Relaxed point defects in Dy2CoGa8 (P4/mmm)

Each is one defect in a periodic cell, named by the atoms that it adds and removes. Nearby atoms may have rearranged, and its site needn't be the most stable one. Unless it was free, the lattice is the bulk crystal's, which may come from another functional.

One interstitial H atom (Co2Dy4Ga16H), relaxed in r2SCAN with the lattice free:
23
Lattice="-4.2282 -4.1871 -0.0175 -8.4564 0 -0.0349 21.0954 0 -10.9588" pbc="T T T"
Co 12.628 -0.023 -10.982
Co 16.857 -0.011 -10.965
Ga 8.44 -2.111 -9.736
Ga 10.516 -0.023 -9.707
Ga 14.744 -0.011 -9.689
Ga 12.658 -2.111 -9.643
Ga 6.302 -2.111 -7.75
Ga 10.512 -2.111 -7.589
Dy 8.402 -0.019 -7.623
Dy 12.63 -0.016 -7.605
Ga 2.077 -4.176 -5.517
Ga 4.429 -2.111 -5.491
Ga 8.208 -2.111 -5.525
Ga 2.077 -0.045 -5.517
Ga 2.268 -2.111 -3.656
Dy -0.011 -4.127 -3.356
Dy -0.011 -0.094 -3.356
Ga -2.219 -2.111 -3.311
H 0.69 -2.111 -2.711
Ga -4.315 -2.111 -1.306
Ga -2.134 -0.012 -1.261
Ga 2.094 -0.023 -1.243
Ga -0.237 -2.111 -1.136
